Relaxed structures from a DFT study of Na on B's site in free-standing monolayer h-BN

They can include metastable forms and reference structures, such as a clean host or a free molecule. Learned potentials proposed many of the starting structures, and made any amorphous part.

A slab (B80N81Na, charge -2), relaxed in r2SCAN+rVV10:
162
Lattice="22.4948 0 0 -11.2474 19.4811 0 0 0 16" pbc="T T F"
N -1.25 12.265 6.541
B 0 12.987 6.543
B 0 8.65 6.641
N -2.5 10.099 6.593
N 0 10.099 6.577
N 2.5 10.1 6.619
B -3.75 10.822 6.614
B -1.25 10.819 6.565
B 1.25 10.819 6.578
B 3.75 10.822 6.645
N -3.751 12.266 6.596
N 1.25 12.265 6.552
N 3.75 12.266 6.623
B -2.502 12.988 6.567
B 2.502 12.988 6.584
N -2.501 14.431 6.58
N 0 14.431 6.553
N 2.5 14.431 6.592
B -3.756 15.156 6.647
B -1.252 15.153 6.579
B 1.252 15.153 6.584
N -1.251 16.596 6.62
N 1.25 16.595 6.621
B 0 17.317 6.644
N -3.749 7.935 6.708
N -1.249 7.934 6.674
N 1.25 7.934 6.689
N 3.749 7.936 6.746
B -4.996 8.655 6.711
B -2.497 8.651 6.653
B 2.497 8.652 6.68
N -4.999 10.101 6.666
N 4.998 10.101 6.704
B -6.249 10.826 6.714
B 6.249 10.826 6.748
N -6.249 12.266 6.714
N 6.248 12.266 6.742
B -5.003 12.992 6.659
B 5.002 12.991 6.684
N -5.001 14.432 6.681
N 5 14.431 6.697
B 3.755 15.155 6.657
N -3.751 16.596 6.694
N 3.75 16.595 6.695
B -2.506 17.317 6.683
B 2.505 17.317 6.68
N -2.5 18.759 6.747
N 0 18.759 6.702
N 2.5 18.759 6.737
B 1.253 19.479 6.744
B 9.994 -0.002 6.75
N 9.996 1.441 6.808
N 12.499 1.441 6.798
B 11.247 2.161 6.818
B 13.757 2.159 6.849
B -3.742 6.486 6.806
B -1.246 6.482 6.793
B 1.247 6.482 6.808
B 3.742 6.486 6.844
B 13.752 6.492 6.848
B 16.256 6.487 6.828
N 6.246 7.935 6.811
N 13.748 7.937 6.829
N 16.248 7.935 6.768
B 4.996 8.656 6.752
B 7.495 8.66 6.823
B 14.999 8.66 6.787
N 7.498 10.103 6.804
N 14.996 10.103 6.772
B 13.746 10.834 6.835
B -7.501 12.997 6.815
B 7.5 12.996 6.834
B -6.257 15.16 6.801
B 6.256 15.159 6.809
B -5.01 17.319 6.814
B 5.009 17.318 6.807
B -3.759 19.478 6.846
B 3.758 19.478 6.827
N 7.493 1.441 6.908
N 15.001 1.441 6.882
B 8.738 2.159 6.87
N 8.746 3.606 6.897
N 11.247 3.606 6.853
N 13.749 3.606 6.871
B 7.487 4.322 6.933
B 9.994 4.325 6.875
B 12.501 4.325 6.86
B 15.008 4.322 6.897
N -2.5 5.774 6.855
N 0 5.772 6.865
N 2.5 5.775 6.884
N 4.995 5.768 6.908
N 7.496 5.771 6.898
N 9.997 5.771 6.877
N 12.498 5.771 6.862
N 14.999 5.771 6.86
N 17.5 5.768 6.863
B 6.239 6.487 6.871
B 8.743 6.492 6.876
B 11.247 6.493 6.866
N 8.747 7.937 6.856
N 11.247 7.938 6.865
B 9.996 8.663 6.865
B 12.498 8.663 6.851
N 9.997 10.104 6.878
N 12.497 10.104 6.866
B 8.749 10.833 6.857
B 11.247 10.835 6.905
N 8.749 12.271 6.89
N 13.745 12.271 6.872
N -7.497 14.428 6.865
N 7.496 14.428 6.875
N -6.248 16.594 6.872
N 6.247 16.594 6.868
N -4.996 18.759 6.888
N 4.996 18.758 6.87
B 6.227 2.155 7.02
B 16.267 2.155 6.986
N 6.246 3.606 7.005
N 16.25 3.605 6.964
B -2.488 4.322 7.044
B 4.98 4.315 7.019
B 17.515 4.315 6.978
N 11.247 12.269 6.974
B 10 13.01 6.995
B 12.494 13.01 6.988
B 6.259 19.474 7.05
N 4.995 1.441 7.144
N 17.5 1.441 7.111
N 3.746 3.605 7.143
N 18.749 3.605 7.107
B 0 4.319 7.087
B 2.488 4.323 7.07
N 9.998 14.434 7.12
N 12.497 14.434 7.118
B -8.748 15.165 7.054
B 8.747 15.165 7.056
B -7.507 17.321 7.094
B 7.507 17.321 7.084
B -6.259 19.474 7.074
N -1.26 3.631 7.188
N 1.259 3.631 7.202
N -8.733 16.574 7.197
N 8.732 16.574 7.192
N -7.473 18.755 7.207
N 7.473 18.756 7.188
B 3.712 2.143 7.305
B 18.782 2.143 7.275
B 11.247 15.194 7.284
N 2.507 1.447 7.612
N 19.985 1.448 7.592
N 11.247 16.583 7.599
B -1.213 2.205 7.662
B 1.209 2.205 7.673
B -9.944 17.328 7.669
B 9.942 17.33 7.665
B -8.733 19.425 7.677
B 8.731 19.427 7.662
N -0.004 1.697 8.099
N -9.779 18.63 8.105
N 9.774 18.631 8.098
Na 22.489 -0.001 9.459

A slab (B80N81Na, charge -2), relaxed in r2SCAN+rVV10:
162
Lattice="22.4948 0 0 -11.2474 19.4811 0 0 0 16" pbc="T T F"
N -1.252 12.264 6.543
N 1.249 12.264 6.546
B -0.002 12.986 6.541
B -0.002 8.649 6.636
N -2.501 10.099 6.603
N -0.002 10.098 6.572
N 2.498 10.099 6.602
B -3.752 10.821 6.627
B -1.252 10.819 6.567
B 1.248 10.819 6.568
B 3.748 10.821 6.629
N -3.752 12.265 6.605
N 3.749 12.265 6.614
B -2.504 12.987 6.57
B 2.5 12.987 6.579
N -2.502 14.43 6.579
N -0.001 14.43 6.55
N 2.499 14.43 6.592
B -3.757 15.154 6.643
B -1.254 15.152 6.576
B 1.25 15.152 6.584
N -1.252 16.595 6.613
N 1.249 16.595 6.623
B -0.001 17.316 6.64
N -3.75 7.935 6.726
N -1.251 7.933 6.677
N 1.248 7.933 6.673
N 3.747 7.935 6.716
B -4.997 8.655 6.731
B -2.499 8.651 6.664
B 2.496 8.651 6.659
B 4.994 8.655 6.723
N -5.001 10.1 6.684
N 4.998 10.1 6.683
B -6.251 10.825 6.731
B 6.247 10.826 6.734
N -6.25 12.265 6.727
N 6.247 12.266 6.737
B -5.005 12.991 6.667
B 5.001 12.991 6.681
N -5.002 14.43 6.683
N 4.998 14.43 6.703
B 3.754 15.154 6.663
N -3.752 16.595 6.683
N 3.749 16.594 6.707
B -2.507 17.316 6.67
B 2.504 17.316 6.689
N -2.501 18.758 6.728
N -0.001 18.758 6.697
N 2.498 18.758 6.748
B -1.255 19.478 6.736
B 1.252 19.478 6.747
N 9.995 1.441 6.791
N 12.498 1.441 6.801
B 8.737 2.159 6.843
B 11.246 2.16 6.811
N 11.246 3.605 6.844
B -3.744 6.486 6.824
B -1.248 6.481 6.795
B 1.245 6.481 6.79
B 3.74 6.485 6.81
B 6.238 6.486 6.835
N 6.245 7.935 6.779
N 8.745 7.936 6.836
N 13.747 7.936 6.843
N 16.247 7.934 6.79
B 7.494 8.659 6.799
B 14.998 8.659 6.806
N 7.497 10.103 6.789
N 14.995 10.102 6.789
B 13.745 10.833 6.848
B -7.502 12.996 6.824
B 7.499 12.996 6.836
B -6.258 15.159 6.8
B 6.254 15.159 6.822
B -5.011 17.318 6.798
B 5.008 17.318 6.826
B -3.76 19.477 6.82
B 3.757 19.477 6.846
N 7.492 1.44 6.876
N 15 1.44 6.902
B 13.755 2.159 6.862
N 8.744 3.605 6.868
N 13.748 3.605 6.885
B 7.486 4.322 6.897
B 9.993 4.325 6.855
B 12.499 4.325 6.864
B 15.006 4.322 6.917
N -2.502 5.774 6.867
N -0.002 5.772 6.856
N 2.499 5.774 6.855
N 4.993 5.767 6.868
N 7.494 5.77 6.863
N 9.995 5.771 6.859
N 12.497 5.771 6.866
N 14.998 5.77 6.88
N 17.498 5.767 6.887
B 8.742 6.491 6.851
B 11.246 6.493 6.861
B 13.75 6.491 6.862
B 16.254 6.486 6.851
N 11.246 7.937 6.863
B 9.995 8.662 6.856
B 12.497 8.662 6.859
N 9.996 10.103 6.875
N 12.496 10.103 6.875
B 8.747 10.833 6.85
B 11.246 10.835 6.91
N 8.747 12.27 6.891
N 13.744 12.27 6.884
N -7.498 14.427 6.869
N 7.494 14.427 6.886
N -6.249 16.593 6.862
N 6.245 16.593 6.889
N -4.997 18.758 6.864
N 4.994 18.757 6.893
B 6.226 2.154 6.983
B 16.266 2.154 7.009
N 6.244 3.605 6.964
N 16.248 3.605 6.988
B 2.486 4.322 7.042
B 4.979 4.314 6.979
B 17.513 4.314 7.001
N 11.246 12.268 6.981
B 9.999 13.009 7.001
B 12.493 13.009 6.997
B -6.261 19.473 7.047
N 4.994 1.441 7.11
N 17.498 1.441 7.137
N 3.745 3.604 7.107
N 18.748 3.604 7.126
B -2.489 4.322 7.055
B -0.001 4.318 7.079
N 9.997 14.433 7.131
N 12.495 14.433 7.124
B -8.749 15.164 7.055
B 8.745 15.164 7.07
B -7.508 17.32 7.082
B 7.504 17.32 7.106
B 6.257 19.473 7.075
N -1.261 3.63 7.191
N 1.258 3.63 7.184
N -8.733 16.574 7.193
N 8.73 16.573 7.211
N -7.474 18.755 7.187
N 7.471 18.755 7.213
B 3.712 2.143 7.273
B 18.781 2.143 7.295
B 11.246 15.193 7.291
N 2.508 1.448 7.59
N 19.986 1.448 7.607
N 11.247 16.584 7.605
B -1.211 2.205 7.666
B 1.211 2.205 7.658
B -9.943 17.33 7.665
B 9.942 17.329 7.677
B -8.733 19.427 7.659
B 8.732 19.426 7.679
N 0.001 1.699 8.096
N -9.777 18.633 8.094
N 9.778 18.632 8.111
Na 0.008 0.005 9.459

A slab (B80N81Na, charge +2), relaxed in HSE06:
162
Lattice="22.4557 0 0 -11.2278 19.4472 0 0 0 16" pbc="T T F"
N 9.979 5.754 6.744
N 12.477 5.754 6.747
B 8.733 6.475 6.735
B 11.228 6.471 6.73
B 13.723 6.475 6.741
N 3.743 7.929 6.748
N 6.236 7.919 6.727
N 8.731 7.914 6.713
N 11.228 7.912 6.709
N 13.725 7.914 6.719
N 16.219 7.919 6.737
B -4.994 8.647 6.736
B 4.994 8.647 6.727
B 7.485 8.636 6.713
B 9.979 8.632 6.704
B 12.477 8.632 6.707
B 14.97 8.636 6.722
B -2.498 8.655 6.749
B 0 8.655 6.749
B 2.498 8.655 6.743
N -4.991 10.086 6.73
N -2.497 10.092 6.738
N 0 10.092 6.737
N 2.497 10.092 6.731
N 4.991 10.086 6.72
N 7.484 10.077 6.71
N 9.98 10.071 6.701
N 12.476 10.071 6.704
N 14.971 10.077 6.718
B -3.746 10.809 6.738
B -1.251 10.814 6.74
B 1.251 10.814 6.736
B 3.746 10.809 6.73
B 6.239 10.802 6.721
B 8.733 10.791 6.712
B 11.228 10.786 6.706
B 13.722 10.791 6.718
B 16.216 10.802 6.73
N 6.24 12.243 6.744
N 8.732 12.232 6.737
N 11.228 12.227 6.727
N 13.723 12.232 6.743
N 1.249 12.253 6.749
N 3.746 12.251 6.747
B 9.974 0 6.844
B 12.481 0 6.845
N 9.975 1.439 6.833
N 12.48 1.439 6.834
B 8.727 2.158 6.831
B 11.228 2.156 6.818
B 13.729 2.158 6.834
N 6.228 3.598 6.831
N 8.727 3.596 6.799
N 11.228 3.595 6.79
N 13.729 3.596 6.804
N 16.228 3.597 6.838
B 4.989 4.324 6.837
B 7.482 4.316 6.794
B 9.978 4.315 6.776
B 12.478 4.315 6.778
B 14.974 4.316 6.8
B 17.467 4.324 6.845
N -2.496 5.775 6.83
N 0 5.779 6.846
N 2.496 5.775 6.823
N 4.987 5.761 6.791
N 7.481 5.756 6.759
N 14.974 5.756 6.767
N 17.469 5.761 6.801
B -3.746 6.492 6.794
B -1.255 6.502 6.806
B 1.255 6.502 6.803
B 3.747 6.492 6.786
B 6.237 6.482 6.756
B 16.219 6.482 6.765
N -3.743 7.929 6.757
N -1.249 7.933 6.761
N 1.249 7.933 6.757
N -6.24 12.243 6.753
N -3.746 12.251 6.754
N -1.249 12.253 6.752
B 9.979 12.94 6.752
B 12.476 12.94 6.755
B -4.996 12.968 6.77
B -2.498 12.973 6.765
B 0 12.972 6.761
B 2.498 12.972 6.76
B 4.996 12.968 6.762
B 7.488 12.955 6.762
B 14.968 12.955 6.769
N -7.492 14.4 6.82
N -5 14.41 6.808
N -2.501 14.413 6.793
N 0 14.413 6.786
N 2.501 14.413 6.789
N 4.999 14.41 6.801
N 7.491 14.399 6.814
N 9.98 14.382 6.814
N 12.475 14.382 6.816
B -6.247 15.124 6.84
B -3.75 15.13 6.817
B -1.252 15.133 6.802
B 1.251 15.133 6.8
B 3.75 15.13 6.813
B 6.246 15.123 6.834
B 11.228 15.084 6.848
N -1.252 16.572 6.828
N 1.252 16.572 6.827
N 3.756 16.573 6.848
B -2.502 17.291 6.847
B 0 17.289 6.833
B 2.502 17.29 6.846
N 0 18.73 6.842
B 7.469 0 6.88
B 14.987 0 6.881
N 4.964 1.441 6.933
N 7.47 1.44 6.863
N 14.986 1.439 6.866
N 17.492 1.441 6.938
B 6.225 2.16 6.871
B 16.231 2.16 6.876
N 3.732 3.604 6.906
N 18.724 3.604 6.912
B -2.501 4.345 6.908
B 2.502 4.345 6.903
B 8.741 15.102 6.861
B 13.715 15.102 6.865
N -6.259 16.571 6.897
N -3.757 16.573 6.851
N 6.258 16.57 6.893
B -5.005 17.29 6.887
B 5.005 17.29 6.885
N -5.02 18.731 6.916
N -2.509 18.73 6.859
N 2.509 18.73 6.86
N 5.02 18.73 6.916
B 4.961 0.005 6.959
B 17.494 0.004 6.961
B 3.725 2.164 6.964
B 18.732 2.164 6.968
N -1.247 3.633 6.993
N 1.248 3.634 6.99
B 0 4.356 6.954
N -8.745 16.55 6.971
N 8.744 16.549 6.969
N 11.228 16.521 6.951
B -7.503 17.28 6.968
B 7.503 17.28 6.966
N -7.537 18.728 7.012
N 7.537 18.728 7.012
B 2.436 0.016 7.114
B 20.02 0.016 7.116
N 2.461 1.449 7.086
N 19.996 1.449 7.089
B 10.004 17.241 7.064
B 12.45 17.242 7.064
B -1.239 2.207 7.189
B 1.24 2.207 7.187
N -9.962 18.634 7.394
N 9.961 18.632 7.396
N 0.001 1.639 7.612
Na 11.228 19.432 9.299

A slab (B80N81Na, charge +2), relaxed in HSE06:
162
Lattice="22.4557 0 0 -11.2278 19.4472 0 0 0 16" pbc="T T F"
B 9.981 0.002 6.748
N 9.987 1.443 6.738
N 12.479 1.441 6.75
B 8.744 2.168 6.737
B 11.234 2.165 6.738
N 6.254 3.61 6.742
N 8.745 3.607 6.724
N 11.237 3.605 6.734
B 7.502 4.331 6.725
B 9.991 4.326 6.724
B 12.482 4.325 6.749
N 7.496 5.769 6.72
N 9.99 5.768 6.724
B 6.25 6.489 6.729
B 8.742 6.489 6.72
B 11.238 6.488 6.738
N 6.244 7.927 6.727
N 8.74 7.929 6.726
N 11.235 7.929 6.747
B 4.993 8.643 6.736
B 7.492 8.647 6.727
B 9.987 8.647 6.741
N 4.989 10.082 6.734
N 7.488 10.087 6.737
B 3.739 10.798 6.744
B 6.236 10.799 6.738
N 3.736 12.239 6.744
B 2.487 12.956 6.749
N 2.487 14.401 6.75
N -0.003 18.727 6.747
B 7.493 0.008 6.782
B 12.47 0.001 6.75
B 14.96 -0.002 6.796
N 7.497 1.447 6.758
N 14.973 1.437 6.801
N 5.011 1.453 6.82
B 3.781 2.183 6.845
B 6.261 2.173 6.767
B 13.724 2.16 6.771
B 16.216 2.158 6.838
N 3.764 3.613 6.815
N 13.73 3.601 6.769
N 16.226 3.594 6.827
B 5.012 4.335 6.763
B 14.977 4.321 6.794
N 17.475 5.749 6.846
N 2.504 5.76 6.815
N 5.002 5.769 6.751
N 12.484 5.765 6.75
N 14.978 5.76 6.794
B 1.254 6.475 6.831
B 3.753 6.485 6.772
B 13.73 6.484 6.773
B 16.224 6.478 6.817
N -3.738 7.909 6.84
N -1.246 7.907 6.836
N 1.248 7.912 6.802
N 3.745 7.921 6.756
N 13.728 7.926 6.78
N 16.222 7.919 6.815
B -4.987 8.637 6.825
B -2.495 8.634 6.831
B 0 8.634 6.81
B 2.495 8.637 6.77
B 12.48 8.649 6.769
B 14.975 8.646 6.801
N -4.993 10.082 6.823
N -2.498 10.076 6.816
N -0.004 10.074 6.791
N 2.491 10.077 6.758
N 9.984 10.09 6.759
N 12.477 10.092 6.788
N 14.97 10.089 6.813
B -6.241 10.809 6.824
B -3.745 10.802 6.819
B -1.252 10.797 6.798
B 1.242 10.797 6.768
B 8.733 10.805 6.759
B 11.231 10.81 6.785
B 13.723 10.811 6.813
N -3.751 12.245 6.818
N -1.255 12.24 6.789
N 1.241 12.239 6.76
N 6.232 12.241 6.754
N 8.731 12.248 6.789
N -6.248 12.255 6.84
N 11.226 12.255 6.817
N 13.716 12.259 6.842
B -4.998 12.969 6.834
B -2.504 12.964 6.801
B -0.007 12.961 6.77
B 4.981 12.956 6.751
B 7.479 12.956 6.785
B 9.977 12.965 6.827
N -5.003 14.414 6.842
N -2.505 14.406 6.797
N -0.009 14.402 6.764
N 4.981 14.398 6.763
N 7.473 14.398 6.817
B -3.75 15.13 6.817
B -1.256 15.124 6.775
B 1.236 15.123 6.753
B 3.731 15.119 6.758
B 6.224 15.109 6.801
N -3.752 16.572 6.812
N -1.255 16.566 6.768
N 1.239 16.563 6.752
N 3.732 16.562 6.767
N 6.222 16.557 6.84
B -4.993 17.295 6.84
B -2.501 17.29 6.781
B -0.007 17.286 6.754
B 2.482 17.283 6.76
B 4.969 17.282 6.805
N -4.988 18.735 6.825
N -2.495 18.73 6.768
N 2.489 18.724 6.766
N 4.977 18.72 6.826
B 5.007 0.019 6.865
N 17.469 1.429 6.901
N 2.536 1.464 6.938
N 18.726 3.577 6.917
B 0.015 4.307 6.949
B 2.52 4.326 6.858
B 17.473 4.31 6.859
B 19.972 4.292 6.939
N -2.483 5.733 6.895
N 0.007 5.741 6.881
B -3.734 6.467 6.86
B -1.243 6.467 6.87
B -7.494 12.98 6.859
B 12.469 12.977 6.852
N -7.504 14.43 6.896
N 9.972 14.414 6.892
N 12.461 14.429 6.913
B -6.249 15.137 6.874
B 8.715 15.108 6.892
B 11.215 15.141 6.946
B 13.704 15.15 6.939
N -6.253 16.582 6.888
B 7.454 17.268 6.944
B 6.214 19.44 6.9
B 2.521 0.045 7.048
B 18.72 2.142 6.951
B 1.3 2.162 7.046
N -1.221 3.553 6.989
N 1.269 3.599 6.955
N 8.704 16.55 6.978
N -8.762 16.613 6.994
B -7.49 17.306 6.956
N -7.477 18.746 6.962
N 7.457 18.71 6.981
N 19.971 1.404 7.07
B 21.225 2.098 7.094
N 11.202 16.593 7.07
B 12.429 17.332 7.095
B 9.935 17.27 7.174
B 8.696 19.416 7.173
N 0.075 1.499 7.372
N -9.895 18.763 7.368
N 9.807 18.626 7.599
Na 0.016 0.014 9.28

A slab (B80N81Na, charge +1, net moment 1 μB), relaxed in HSE06:
162
Lattice="22.4557 0 0 -11.2278 19.4472 0 0 0 16" pbc="T T F"
N 11.226 3.602 6.75
B 9.979 4.322 6.743
B 12.473 4.323 6.741
N 9.978 5.762 6.719
N 12.474 5.762 6.714
N 14.969 5.763 6.745
B 8.732 6.482 6.724
B 11.226 6.482 6.702
B 13.72 6.483 6.714
N 8.731 7.922 6.707
N 11.226 7.922 6.683
N 13.722 7.922 6.693
N 16.217 7.923 6.734
B 7.485 8.642 6.725
B 9.979 8.641 6.689
B 12.474 8.641 6.681
B 14.968 8.642 6.704
N -4.99 10.084 6.74
N 7.485 10.083 6.724
N 9.98 10.083 6.689
N 12.475 10.083 6.679
N 14.97 10.083 6.698
B -6.238 10.801 6.72
B 8.733 10.801 6.714
B 11.227 10.8 6.69
B 13.722 10.8 6.693
N -6.236 12.242 6.734
N 8.734 12.245 6.743
N 11.228 12.244 6.719
N 13.723 12.243 6.719
B -7.482 12.956 6.746
B 12.476 12.957 6.745
B 7.489 0.002 6.837
B 9.982 0.002 6.801
B 12.474 0.003 6.805
B 14.967 0.004 6.847
N 7.481 1.441 6.827
N 9.978 1.442 6.787
N 12.475 1.442 6.788
N 14.971 1.443 6.83
B 8.732 2.162 6.792
B 11.226 2.163 6.773
B 13.72 2.164 6.792
N 6.234 3.6 6.828
N 8.73 3.601 6.77
N 13.722 3.603 6.766
N 16.217 3.603 6.819
B 7.485 4.322 6.782
B 14.966 4.325 6.773
B 17.458 4.327 6.845
N 4.988 5.76 6.825
N 7.483 5.761 6.757
N 17.463 5.764 6.809
B -3.749 6.491 6.828
B 3.745 6.486 6.845
B 6.238 6.482 6.776
B 16.214 6.485 6.759
N -3.745 7.926 6.793
N -1.248 7.926 6.847
N 3.743 7.923 6.813
N 6.237 7.922 6.755
B -4.993 8.645 6.752
B -2.497 8.648 6.808
B 0 8.648 6.839
B 2.497 8.647 6.824
B 4.992 8.644 6.776
N -2.495 10.085 6.788
N 0.001 10.086 6.816
N 2.497 10.085 6.806
N 4.991 10.084 6.768
B -3.743 10.805 6.762
B -1.247 10.806 6.799
B 1.249 10.806 6.809
B 3.744 10.805 6.788
B 6.239 10.803 6.751
N -3.741 12.245 6.765
N -1.246 12.246 6.795
N 1.25 12.246 6.806
N 3.745 12.246 6.794
N 6.24 12.245 6.769
B -4.988 12.962 6.76
B -2.493 12.965 6.784
B 0.002 12.967 6.803
B 2.497 12.966 6.805
B 4.991 12.965 6.794
B 7.486 12.961 6.778
B 9.982 12.959 6.758
N -7.481 14.398 6.802
N -4.988 14.404 6.789
N -2.493 14.406 6.795
N 0.002 14.407 6.807
N 2.498 14.408 6.815
N 4.993 14.407 6.824
N 7.488 14.405 6.836
N 9.984 14.406 6.832
N 12.476 14.403 6.821
B -6.232 15.118 6.822
B -3.739 15.125 6.801
B -1.245 15.127 6.803
B 1.249 15.127 6.814
B 3.743 15.127 6.828
N -3.741 16.567 6.822
N -1.246 16.568 6.809
N 1.25 16.569 6.818
N 3.746 16.569 6.846
B -2.492 17.288 6.815
B 0.001 17.288 6.81
B 2.495 17.289 6.83
N -2.495 18.728 6.816
N 0.001 18.729 6.805
N 2.496 18.73 6.826
B 5.002 0.001 6.943
N 4.983 1.439 6.922
N 17.467 1.445 6.919
B 6.238 2.163 6.854
B 16.213 2.166 6.852
N 3.738 3.597 6.934
N 18.71 3.605 6.922
B 4.991 4.322 6.858
N -2.5 5.771 6.893
N -0.001 5.769 6.946
N 2.495 5.765 6.906
B -1.252 6.493 6.895
B 1.25 6.491 6.902
N 1.248 7.925 6.855
B 6.238 15.123 6.855
B 8.733 15.113 6.89
B 11.231 15.116 6.874
B 13.731 15.104 6.868
N -6.234 16.563 6.879
N 6.241 16.568 6.906
B -4.983 17.285 6.858
B 4.987 17.288 6.882
N -4.989 18.727 6.876
N 4.99 18.73 6.893
B 17.454 0.007 6.951
B 3.741 2.16 6.975
B 18.706 2.17 6.961
B -0.003 4.343 7.047
B 2.502 4.333 6.972
B 19.945 4.341 6.962
N -8.719 16.544 7.001
N 8.731 16.558 7.012
N 11.234 16.565 7.025
B -7.47 17.274 6.98
B 7.478 17.282 6.995
N -7.474 18.72 7.04
N 7.478 18.729 7.046
N 2.481 1.432 7.119
N 19.965 1.446 7.092
N -1.259 3.626 7.082
N 1.249 3.616 7.085
B 9.982 17.255 7.137
B 19.937 0.014 7.172
B 1.261 2.186 7.227
B 21.181 2.2 7.219
B 12.495 17.241 7.154
B -8.705 19.444 7.197
N 9.849 18.643 7.513
N -0.015 1.626 7.61
N -9.827 18.611 7.566
Na 11.226 19.413 9.321

A slab (B80N81Na, net moment 2 μB), relaxed in HSE06:
162
Lattice="22.4557 0 0 -11.2278 19.4472 0 0 0 16" pbc="T T F"
B 9.98 0.001 6.819
B 12.475 0.001 6.819
N 9.98 1.441 6.817
N 12.475 1.441 6.817
B 8.732 2.161 6.835
B 11.228 2.162 6.812
B 13.723 2.162 6.835
N 8.733 3.602 6.828
N 11.228 3.602 6.809
N 13.723 3.602 6.828
B 7.485 4.322 6.847
B 9.98 4.322 6.814
B 12.476 4.322 6.814
B 14.971 4.322 6.847
N 7.485 5.763 6.835
N 9.98 5.763 6.811
N 12.475 5.763 6.811
N 14.97 5.763 6.835
B 6.237 6.483 6.846
B 8.733 6.483 6.82
B 11.228 6.483 6.811
B 13.723 6.483 6.82
B 16.218 6.483 6.846
N 6.238 7.924 6.833
N 8.733 7.924 6.821
N 11.228 7.924 6.817
N 13.723 7.924 6.821
N 16.218 7.924 6.834
B -4.99 8.644 6.837
B -2.495 8.645 6.849
B 2.495 8.645 6.849
B 4.99 8.644 6.837
B 7.485 8.644 6.828
B 9.98 8.644 6.824
B 12.475 8.644 6.825
B 14.971 8.644 6.828
N -4.99 10.085 6.83
N -2.495 10.085 6.829
N 0 10.085 6.83
N 2.495 10.085 6.829
N 4.99 10.085 6.83
N 7.485 10.085 6.836
N 9.98 10.084 6.843
N 12.475 10.084 6.843
N 14.97 10.085 6.836
B -6.238 10.805 6.838
B -3.743 10.805 6.827
B -1.247 10.805 6.822
B 1.248 10.805 6.822
B 3.743 10.805 6.826
B 6.238 10.805 6.837
N -3.742 12.245 6.826
N -1.247 12.246 6.812
N 1.247 12.246 6.812
N 3.742 12.245 6.826
B -4.99 12.966 6.846
B -2.495 12.966 6.818
B 0 12.966 6.809
B 2.495 12.966 6.818
B 4.99 12.966 6.845
N -2.495 14.406 6.82
N 0 14.406 6.806
N 2.495 14.406 6.82
B -3.742 15.126 6.846
B -1.247 15.126 6.811
B 1.248 15.126 6.811
B 3.742 15.126 6.845
N -1.247 16.567 6.813
N 1.247 16.567 6.813
B -2.495 17.287 6.833
B 0 17.287 6.81
B 2.495 17.287 6.833
N -2.494 18.728 6.836
N 0 18.728 6.811
N 2.494 18.728 6.835
B 7.486 0.001 6.87
B 14.97 0.001 6.87
N 7.486 1.441 6.867
N 14.97 1.441 6.867
B 6.237 2.162 6.906
B 16.218 2.162 6.906
N 6.238 3.602 6.886
N 16.217 3.602 6.886
B 4.99 4.322 6.911
B 17.466 4.322 6.911
N -2.496 5.766 6.927
N 2.496 5.766 6.927
N 4.99 5.763 6.878
N 17.465 5.763 6.878
B -3.743 6.484 6.884
B -1.248 6.485 6.917
B 1.248 6.485 6.917
B 3.743 6.484 6.883
N -3.743 7.925 6.853
N -1.248 7.925 6.87
N 1.248 7.925 6.87
N 3.743 7.925 6.853
B 0 8.645 6.856
B 8.733 10.805 6.852
B 11.228 10.805 6.859
B 13.723 10.805 6.852
N -6.237 12.245 6.852
N 6.237 12.245 6.852
N 8.733 12.245 6.884
N 11.228 12.245 6.899
N 13.723 12.245 6.884
B -7.485 12.965 6.886
B 7.485 12.965 6.885
B 9.98 12.966 6.92
B 12.475 12.966 6.92
N -7.483 14.404 6.927
N -4.989 14.406 6.864
N 4.989 14.406 6.863
N 7.483 14.404 6.927
B -6.237 15.126 6.912
B 6.237 15.126 6.912
N -6.235 16.565 6.948
N -3.742 16.567 6.857
N 3.742 16.567 6.856
N 6.235 16.565 6.948
B -4.989 17.287 6.906
B 4.989 17.287 6.905
N -4.987 18.727 6.916
N 4.987 18.727 6.916
B 4.994 0.001 6.987
B 17.461 0.001 6.987
N 4.992 1.442 6.975
N 17.463 1.442 6.975
B 3.743 2.162 7.031
B 18.713 2.162 7.031
N 3.745 3.604 6.98
N 18.711 3.604 6.98
B -2.497 4.326 6.994
B 0 4.327 7.045
B 2.497 4.326 6.994
N 0 5.766 6.956
N 9.98 14.404 6.987
N 12.476 14.404 6.987
B -8.731 15.123 6.997
B 8.731 15.123 6.996
B 11.228 15.126 7.039
B -7.482 17.285 7.041
B 7.482 17.285 7.041
N -1.252 3.613 7.084
N 1.252 3.613 7.084
N -8.725 16.557 7.084
N 8.725 16.557 7.084
N -7.473 18.726 7.079
N 7.473 18.726 7.079
B 2.501 0.002 7.218
B 19.955 0.002 7.218
N 2.502 1.445 7.158
N 19.954 1.445 7.158
B -1.251 2.165 7.219
B 1.251 2.165 7.219
N 11.228 16.56 7.163
B -9.979 17.282 7.221
B 9.979 17.282 7.221
N 0 1.554 7.473
N -9.882 18.672 7.474
N 9.882 18.672 7.473
Na 0 0.002 9.194
